Relaxed structures: amorphous Ga87In7Sn6 oxide

A learned potential made each cell by melting and quenching, and DFT then relaxed it at 0 K.

A cell of the glass, with its volume free (Ga35In3O61Sn2), relaxed in r2SCAN+rVV10:
101
Lattice="10.6477 0 0 0 10.6477 0 0 0 10.6477" pbc="T T T"
Ga 10.209 2.067 0.173
O 6.631 8.21 0.395
O 9.113 8.713 0.426
O 0.955 3.195 0.505
O 5.487 4.577 0.507
O 0.008 6.083 0.541
O 5.619 0.716 0.655
O 2.983 1.534 0.709
Ga 9.019 5.368 1.038
O 2.606 4.938 1.126
In 0.303 8.089 1.053
Ga 7.392 0.877 1.243
Ga 2.449 3.171 1.747
O 4.091 9.663 1.705
O 1.092 10.079 1.679
O 7.576 6.357 1.769
Ga 7.909 8.333 1.853
O 9.841 1.526 2.017
O 2.189 7.697 1.952
O 7.206 2.511 2.096
Ga 5.726 3.694 2.061
Ga 4.24 0.875 2.259
O 4.215 2.748 2.438
O 7.572 10.132 2.397
O 9.34 4.456 2.553
Ga 2.358 6.021 2.58
Ga 2.615 9.27 2.806
Ga 0.822 1.008 2.948
O 9.571 8.043 2.947
Ga 8.825 2.821 2.991
O 1.359 2.845 3.332
O 2.645 0.459 3.448
O 6.578 8.034 3.4
O 5.832 4.793 3.53
Ga 6.903 6.246 3.516
O 0.793 5.846 3.561
O 5.43 0.616 3.759
O 3.134 5.037 3.909
Ga 6.474 9.75 4.013
Ga 9.589 9.33 4.344
O 0.249 0.003 4.433
Ga 9.922 6.39 4.374
Ga 1.366 4.328 4.591
O 8.165 5.795 4.737
O 2.588 8.767 4.68
O 8.508 2.653 4.834
Ga 4.621 4.688 4.993
O 8.064 10.198 5.025
Ga 4.825 1.151 5.427
Ga 1.925 10.421 5.433
O 4.211 2.912 5.462
O 9.861 7.921 5.481
O 10.393 4.815 5.652
O 4.899 6.521 5.696
O 5.203 9.379 5.676
Ga 8.102 1.22 5.927
Ga 8.553 4.306 5.931
Ga 3.861 8.048 5.861
O 3.25 0.732 6.299
O 6.185 4.436 6.296
O 2.278 4.479 6.282
O 6.357 0.911 6.554
O 0.966 2.213 6.743
Ga 2.763 2.636 6.73
Ga 6.443 6.283 6.891
O 7.219 7.997 6.929
O 0.949 10.074 7.026
Ga 9.102 7.509 7.142
Ga 6.384 9.665 7.086
O 8.363 5.793 7.331
Ga 1.048 5.222 7.439
O 8.307 3.314 7.527
O 0.284 6.888 7.538
O 2.903 8.04 7.452
O 8.918 0.835 7.569
Ga 0.145 0.963 7.723
Ga 5.51 3.85 7.948
Ga 0.889 8.535 7.994
O 3.81 3.053 8.256
O 9.547 8.873 8.338
O 5.691 5.675 8.544
O 0.101 4.393 8.79
Ga 8.928 4.598 8.781
Ga 7.98 1.959 8.877
O 6.56 9.746 8.935
O 6.231 2.528 9.041
O 2.304 5.588 8.997
Ga 3.01 7.237 9.116
O 3.812 10.427 9.397
O 0.368 0.861 9.588
Ga 8.38 9.509 9.59
In 4.439 1.793 9.795
O 1.574 8.487 9.787
O 8.859 3.115 10.139
O 8.108 5.679 10.057
O 4.45 7.516 10.169
O 8.319 0.639 10.284
Ga 1.212 4.88 10.359
In 1.986 10.521 10.447
Sn 6.179 6.258 10.458
Sn 5.127 9.423 10.553

A cell of the glass, with its volume free (Ga34In2O60Sn3), relaxed in r2SCAN+rVV10:
99
Lattice="10.4115 0 0 0 10.4115 0 0 0 10.4115" pbc="T T T"
Ga 7.268 3.794 0.125
Ga 10.19 4.154 0.076
Sn 1.382 1.574 0.34
O 8.563 5.034 0.298
O 7.841 9.898 0.325
O 9.895 7.817 0.704
Ga 3.579 9.578 0.738
O 5.795 4.715 0.847
O 0.925 5.471 0.768
O 7.777 2.276 0.976
Ga 6.485 0.876 1.176
O 2.669 3.089 1.231
O 2.008 8.686 1.254
O 0.009 2.771 1.368
In 6.361 6.671 1.529
Ga 2.649 4.917 1.581
O 5.324 2.295 1.806
O 5.051 10.065 1.842
Ga 8.91 9.176 1.882
O 2.434 0.681 1.979
O 10.122 0.238 2.105
Ga 0.479 6.92 2.144
Ga 9.077 1.821 2.303
Ga 3.634 2.046 2.44
O 7.612 8.048 2.683
O 7.634 0.502 2.791
Ga 5.781 3.901 2.755
O 2.098 6.238 2.817
O 4.859 7.428 2.831
O 4.061 4.634 3.043
O 9.567 5.961 3.048
O 6.858 5.371 3.152
Sn 1.372 9.841 3.182
O 0.041 8.394 3.272
Ga 4.951 9.159 3.454
O 8.973 2.913 3.835
Ga 3.694 6.34 3.753
Ga 9.896 4.473 4.011
Sn 7.968 6.793 4.24
O 3.206 9.231 4.153
O 3.601 2.017 4.257
O 6.203 2.627 4.292
Ga 7.001 0.854 4.461
O 1.092 0.849 4.618
O 1.149 4.227 4.766
O 5.994 9.757 4.882
Ga 1.949 2.52 5.041
O 8.549 5.131 5.26
Ga 7.678 3.398 5.453
O 3.177 6.681 5.485
O 6.278 6.967 5.554
O 8.475 8.272 5.615
Ga 4.798 2.749 5.736
O 7.89 1.498 5.916
Ga 1.815 5.565 6.022
Ga 3.167 8.714 6.005
O 1.287 8.777 6.015
O 3.129 3.404 6.251
O 6.078 4.098 6.262
O 0.164 6.404 6.318
Ga 1.212 0.21 6.442
Ga 6.601 8.658 6.369
Ga 10.027 8.23 6.664
O 0.908 2.126 6.786
O 2.958 0.091 7.001
O 8.947 3.515 6.992
Ga 6.243 5.762 7.007
O 5.31 1.444 7.056
Ga 9.401 1.749 7.073
O 9.901 10.308 7.105
Ga 9.359 5.273 7.176
O 4.626 8.474 7.159
O 2.103 5.055 7.8
Ga 2.032 3.195 7.886
O 7.865 6.132 7.863
O 7.2 9.369 7.987
O 4.898 5.948 8.243
Ga 6.659 1.649 8.312
Ga 3.986 0.858 8.388
O 9.707 8.24 8.615
O 8.441 1.409 8.67
Ga 4.003 7.506 8.663
O 3.496 2.628 8.85
O 10.196 5.557 8.92
Ga 9.002 10.045 8.923
O 6.422 3.376 8.976
O 2.103 7.708 8.957
O 0.822 2.989 9.372
Ga 1.617 5.936 9.374
In 4.58 4.266 9.478
O 5.69 0.597 9.623
Ga 8.75 6.731 9.562
Ga 6.43 9.085 9.673
O 0.274 0.044 9.839
O 2.899 0.342 9.878
O 4.691 8.444 10.101
Ga 0.881 8.715 10.077
O 7.103 7.37 10.168
O 3.271 5.605 10.343

A cell of the glass, with its volume free (Ga35In3O61Sn2), relaxed in r2SCAN+rVV10:
101
Lattice="10.6684 0 0 0 10.6684 0 0 0 10.6684" pbc="T T T"
O 5.431 8.436 0.22
Ga 6.914 4.227 0.254
O 3.198 2.703 0.462
O 9.612 0.555 0.556
O 2.144 7.989 0.59
In 4.773 1.41 0.728
O 0.367 2.935 0.696
Ga 7.809 0.415 1.011
O 6.309 5.902 0.955
O 5.939 3.068 1.336
O 7.65 9.272 1.281
Ga 2.093 3.88 1.468
Ga 9.833 5.044 1.527
O 1.422 10.348 1.463
O 8.324 4.024 1.602
Ga 9.168 8.365 1.659
Sn 0.362 1.308 1.883
Ga 5.328 8.874 1.975
O 8.859 6.592 2.131
O 4.971 0.02 2.332
O 3.517 4.912 2.413
O 0.68 4.8 2.525
O 7.792 1.306 2.553
Ga 7.082 6.336 2.567
In 1.677 8.664 2.723
O 1.882 2.268 2.838
Ga 7.244 3.051 2.77
O 3.795 8.131 2.797
O 6.403 7.925 3.255
O 10.085 8.665 3.27
Ga 4.763 4.184 3.522
Ga 3.428 6.5 3.493
O 10.2 0.805 3.634
O 6.589 4.925 3.699
O 5.59 2.624 3.867
O 1.695 6.885 3.91
Ga 5.198 0.831 3.997
Ga 8.395 1.018 4.351
Ga 0.85 5.284 4.373
O 1.835 9.891 4.409
O 8.223 2.909 4.491
O 6.751 0.006 4.584
Ga 2.035 1.963 4.664
O 4.126 5.418 4.839
O 9.708 5.841 4.812
Ga 9.54 7.719 4.822
O 3.656 1.048 4.947
Ga 6.469 8.862 4.899
Ga 0.159 10.364 5.141
O 1.688 3.724 5.212
Ga 7.145 4.054 5.396
O 4.836 9.1 5.646
O 7.844 7.905 5.676
Ga 3.172 9.984 5.723
O 9.085 0.076 5.822
O 0.972 1.161 6.031
O 0.018 8.602 6.005
O 1.025 5.83 6.369
O 5.628 3.792 6.468
Ga 4.526 5.274 6.648
Ga 9.726 5.389 6.7
O 7.849 5.072 6.766
O 2.813 8.338 6.771
O 5.585 6.767 6.875
Ga 1.204 7.57 6.994
O 7.246 1.79 7.142
Ga 1.566 4.06 7.086
Ga 7.452 6.922 7.334
O 3.002 0.261 7.388
Ga 8.559 0.622 7.51
Ga 4.525 8.192 7.481
O 10.401 3.943 7.566
O 3.233 4.634 7.771
O 9.326 6.87 7.798
Ga 1.297 0.965 7.904
Sn 6.441 3.184 8.249
O 5.473 9.649 8.232
O 10.066 1.233 8.487
O 1.77 2.683 8.515
Ga 4.371 0.427 8.559
O 1.101 7.141 8.8
O 8.344 9.912 8.783
O 4.756 2.239 8.914
O 4.05 7.095 9.062
O 7.039 7.486 9.082
O 1.05 10.12 9.138
Ga 3.249 3.525 9.432
O 5.745 4.748 9.409
In 10.086 3.202 9.493
Ga 10.054 6.919 9.498
O 7.939 3.281 9.611
Ga 6.682 9.339 9.694
Ga 9.949 10.157 9.717
Ga 2.483 6.7 9.965
Ga 5.622 6.692 10.037
O 3.667 0.016 10.223
O 6.493 0.507 10.413
O 9.964 5.309 10.364
O 2.371 4.949 10.458
O 9.934 8.4 10.619
Ga 2.189 9.699 10.551

A cell of the glass, with its volume free (Ga35In3O61Sn2), relaxed in r2SCAN+rVV10:
101
Lattice="10.7953 0 0 0 10.7953 0 0 0 10.7953" pbc="T T T"
Ga 10.362 7.209 0.073
Ga 9.145 1.442 0.319
O 0.161 1.794 0.296
O 1.292 6.458 0.449
O 7.646 4.4 0.476
O 5.773 9.346 0.6
O 3.762 5.023 0.691
Ga 1.854 0.881 0.978
Ga 8.286 9.25 1.109
O 3.798 0.334 1.219
O 5.978 1.684 1.198
Ga 5.505 7.618 1.287
O 3.679 8.029 1.467
O 9.962 8.512 1.587
O 9.861 5.759 1.687
O 8.497 2.353 1.809
Ga 5.615 10.745 1.883
Ga 8.93 4.204 2.02
Ga 0.832 5.701 2.139
Ga 3.677 4.663 2.433
Ga 6.664 2.846 2.525
O 1.827 4.208 2.543
O 7.484 10.148 2.455
O 1.4 1.076 2.712
O 6.639 7.472 2.723
O 4.901 3.514 3.104
O 7.463 4.589 3.103
Ga 2.857 7.862 3.083
Ga 0.913 2.702 3.24
O 1.086 7.178 3.256
Ga 10.286 8.138 3.348
O 10.113 3.705 3.547
O 3.638 6.214 3.555
O 5.242 10.265 3.666
Ga 6.767 9.161 3.915
O 6.754 2.21 4.349
Sn 7.295 6.208 4.284
O 2.791 9.229 4.29
O 8.849 7.585 4.356
O 10.579 9.362 4.79
Ga 5.302 3.254 4.989
Ga 4.004 10.708 5.002
O 1.019 2.642 5.089
O 4.129 1.854 5.215
O 5.627 5.228 5.157
O 6.377 7.845 5.217
O 7.814 10.143 5.186
Ga 10.107 3.393 5.402
Ga 3.868 5.913 5.374
Ga 1.431 9.693 5.47
Ga 7.562 1.127 5.56
O 2.36 0.355 5.923
Ga 9.081 9.002 5.903
Ga 2.496 2.188 6.029
O 2.888 4.524 6.028
O 8.181 5.299 5.96
O 9.115 2.013 6.1
O 3.715 7.462 6.345
O 4.916 10.029 6.519
Ga 5.522 8.252 6.793
O 5.562 3.515 6.927
O 10.652 4.278 6.899
Ga 6.64 5.069 6.993
O 1.381 9.098 7.234
O 8.814 7.792 7.277
O 7.082 1.152 7.377
Ga 1.651 4.604 7.474
In 9.739 5.969 7.63
O 9.365 10.298 7.623
O 1.139 6.389 7.664
O 5.821 6.619 7.689
Ga 2.416 7.666 7.662
O 2.614 2.728 7.827
Ga 9.096 1.388 7.884
Ga 5.76 0.043 8.002
Ga 4.272 3.488 8.229
O 0.205 1.407 8.338
O 6.568 9.162 8.29
O 7.393 4.835 8.69
O 3.563 5.166 8.807
In 0.6 10.2 8.805
Sn 8.472 8.992 8.949
O 3.562 7.941 9.132
Ga 4.779 6.524 9.201
O 4.59 0.343 9.361
O 1.103 4.267 9.358
O 8.524 2.203 9.491
O 10.394 8.548 9.538
Ga 1.135 2.449 9.562
O 5.335 2.975 9.66
O 9.508 6.001 9.692
Ga 7.139 3.364 9.795
Ga 7.707 5.985 10.269
Ga 2.353 5.153 10.386
O 1.776 10.267 10.504
O 5.868 6.493 10.645
O 8.047 7.871 10.636
In 3.732 9.501 10.569
O 8.625 10.509 10.56
Ga 4.473 1.676 10.736
O 2.67 2.27 10.668

A cell of the glass, with its volume free (Ga33In3O60Sn3), relaxed in r2SCAN+rVV10:
99
Lattice="10.6517 0 0 0 10.6517 0 0 0 10.6517" pbc="T T T"
O 7.781 1.676 0.073
Ga 1.86 7.423 0.142
O 0.715 5.748 0.34
O 9.423 10.543 0.411
Ga 7.328 3.372 0.581
Ga 1.321 4.004 0.83
Ga 4.557 4.569 0.84
O 0.195 8.256 0.787
O 0.12 2.441 0.887
Ga 7.481 10.549 0.867
O 5.561 2.926 0.992
O 3.647 1.287 1.305
Ga 2.839 10.331 1.287
Ga 10.215 6.645 1.426
O 3.046 3.855 1.647
O 8.352 6.511 1.591
O 2.929 6.904 1.551
Ga 10.479 9.801 1.757
O 5.642 5.555 1.964
O 8.261 3.824 2.083
O 1.347 10.619 2.329
Ga 9.912 2.866 2.511
O 0.507 4.223 2.61
O 3.953 9.504 2.613
O 6.834 10.487 2.593
O 8.999 1.3 2.84
Ga 3.828 2.48 2.835
Ga 7.72 5.341 3.037
Ga 3.033 7.905 3.018
O 0.111 6.925 3.157
O 9.775 9.55 3.519
Ga 7.271 1.388 3.662
Ga 4.848 5.607 3.675
Ga 5.24 10.251 3.719
O 5.302 1.494 3.791
O 2.462 1.737 3.912
Ga 0.224 5.35 4.027
O 1.829 8.753 4.129
O 4.276 3.915 4.161
O 9.089 5.103 4.361
O 6.547 5.835 4.38
O 4.018 7.109 4.353
Ga 0.072 8.282 4.433
Ga 2.141 10.58 4.374
Ga 9.791 0.597 4.459
O 10.314 2.572 4.624
O 7.279 3.04 4.608
O 6.001 9.266 5.15
O 1.534 5.057 5.237
O 8.127 0.558 5.257
In 1.836 3.024 5.351
Ga 8.873 3.537 5.367
O 3.711 10.3 5.402
O 0.594 0.189 5.586
In 5.5 3.001 5.739
Ga 4.38 8.425 5.844
O 0.173 7.311 5.937
Ga 6.829 6.293 6.172
O 8.252 7.345 6.269
Ga 6.965 10.347 6.391
O 3.556 2.494 6.614
O 5.825 1.139 6.741
Sn 1.76 6.397 6.813
O 5.344 7.152 6.845
O 2.767 8.102 6.765
O 9.092 3.883 7.105
O 6.437 4.616 7.119
Ga 4.055 0.635 7.204
O 1.002 2.652 7.28
O 3.193 5.056 7.305
Ga 0.652 0.774 7.414
Ga 9.583 7.147 7.498
O 2.271 0.097 7.888
O 0.263 5.723 7.928
O 4.566 9.585 8.077
O 7.487 9.774 8.08
Ga 10.64 3.933 8.349
Ga 7.863 4.492 8.425
O 10.321 8.582 8.396
Sn 3.094 3.381 8.468
In 4.465 6.312 8.509
Ga 2.756 9.059 8.549
O 9.94 0.734 8.662
O 8.403 6.306 8.816
O 4.178 1.794 9.006
O 2.552 7.206 9.062
Ga 6.041 9.277 9.197
Ga 9.138 9.658 9.196
O 9.223 3.549 9.549
O 1.482 3.581 9.59
O 4.153 4.657 9.718
O 5.648 7.489 9.78
O 6.879 4.79 10.13
Ga 9.622 1.774 10.235
O 7.785 8.801 10.448
Sn 7.384 6.778 10.472
O 2.545 9.314 10.465
Ga 4.915 1.477 10.639
O 5.812 10.526 10.569

A cell of the glass, with its volume free (Ga35In3O61Sn2), relaxed in r2SCAN+rVV10:
101
Lattice="10.6886 0 0 0 10.6886 0 0 0 10.6886" pbc="T T T"
Ga 4.186 4.706 0.024
Ga 3.3 1.924 0.112
O 0.044 3.569 0.291
Ga 9.267 4.761 0.636
O 2.571 5.465 0.64
O 4.449 0.73 0.785
O 7.753 6.884 0.769
Ga 2.485 7.356 0.83
O 1.135 8.681 0.893
O 8.153 10.387 0.931
O 5.148 3.745 1.327
Ga 6.912 2.881 1.455
O 2.416 2.789 1.611
Ga 1.187 4.334 1.614
O 10.446 5.777 1.656
O 5.551 9.35 1.732
O 0.694 0.301 1.842
In 7.43 8.536 1.854
Ga 9.543 0.114 2.039
O 8.174 4.119 1.991
Ga 4.887 0.239 2.587
O 6.448 1.495 2.573
O 2.437 7.501 2.653
O 9.358 9.022 2.652
Ga 1.491 9.146 2.723
Ga 2.15 1.293 2.77
O 5.276 6.358 2.876
O 2.979 10.306 2.94
Ga 4.38 3.573 3.018
O 9.086 1.471 3.208
O 0.2 3.919 3.285
Ga 9.617 5.331 3.341
O 3.933 1.82 3.503
O 3.078 4.735 3.589
Ga 3.679 6.711 3.718
O 7.267 8.032 4.006
Ga 7.387 0.988 4.083
Ga 6.441 5.768 4.118
Ga 10.342 2.439 4.17
O 5.688 3.998 4.264
O 10.309 6.785 4.35
O 1.205 1.412 4.38
O 0.581 9.284 4.376
O 5.629 10.603 4.398
O 8.18 5.279 4.573
Sn 9.261 8.55 4.582
O 4.273 8.207 4.828
Ga 5.962 8.847 5.055
O 8.447 10.374 5.111
O 2.508 6.493 5.298
In 3.983 0.878 5.446
Ga 2.824 4.552 5.444
Ga 1.021 10.651 5.526
O 7.328 1.94 5.625
O 9.892 2.455 5.932
O 1.062 4.543 5.894
Ga 0.461 6.31 5.947
O 3.125 2.725 5.989
O 6.202 6.296 5.98
Ga 2.855 8.156 6.087
In 5.841 3.286 6.155
O 2.682 10.109 6.19
O 8.718 7.794 6.408
Ga 8.803 1 6.501
Ga 8.063 5.868 6.488
O 0.972 7.891 6.811
O 6.29 9.426 6.83
O 10.464 10.654 6.88
Ga 10.647 3.713 7.139
O 4.149 4.697 7.051
O 9.775 5.435 7.085
O 5.001 1.62 7.253
O 7.12 4.244 7.438
Ga 5.143 6.253 7.636
O 3.815 7.637 7.639
Ga 3.226 3.13 7.843
Ga 7.628 8.538 7.78
Ga 10.67 9.062 7.866
Ga 5.828 0.131 8.053
O 7.747 0.993 8.134
O 1.424 3.173 8.275
O 6.928 6.925 8.293
O 9.678 2.817 8.494
O 9.061 9.115 8.79
Sn 7.795 3.077 8.881
Ga 3.167 8.868 8.852
O 1.387 9.287 9.04
O 4.215 10.369 8.967
O 6.61 9.785 9.513
O 3.884 3.201 9.608
O 5.207 5.721 9.603
Ga 0.383 2.277 9.663
Ga 8.34 10.662 9.809
O 8.166 4.817 9.86
Ga 6.958 6.241 10.016
O 10.106 0.621 10.067
O 1.864 1.131 10.055
O 7.191 2.132 10.469
O 3.768 8.247 10.512
Ga 0.926 10.287 10.618
Ga 5.038 9.785 10.67
